Relaxed surfaces of ZrSc3N4 (Pm-3m)

Miller indices refer to the conventional cell with roughly a = 4.5 Å. A slab's termination, or an adsorbate's site, needn't be the most stable one. Unless it was free, the lattice is the bulk crystal's, which may come from another functional.

A (100) slab (12 N, 9 Sc and 3 Zr atoms), relaxed in r2SCAN with the first 8 atoms held:
24
Lattice="4.5162 0 0 0 4.5162 0 0 0 26.2905" pbc="T T F"
Zr 0 0 12.016
N 2.258 0 12.016
N 0 2.258 12.016
Sc 2.258 2.258 12.016
N 0 0 14.274
Sc 2.258 0 14.274
Sc 0 2.258 14.274
N 2.258 2.258 14.274
N 2.258 0 7.511
N 0 2.258 7.511
Zr 0 0 7.599
Sc 2.258 2.258 7.595
N 0 0 9.704
N 2.258 2.258 9.739
Sc 2.258 0 9.784
Sc 0 2.258 9.784
Zr 0 0 16.518
Sc 2.258 2.258 16.529
N 2.258 0 16.559
N 0 2.258 16.559
N 0 0 18.735
Sc 2.258 0 18.737
Sc 0 2.258 18.737
N 2.258 2.258 18.758
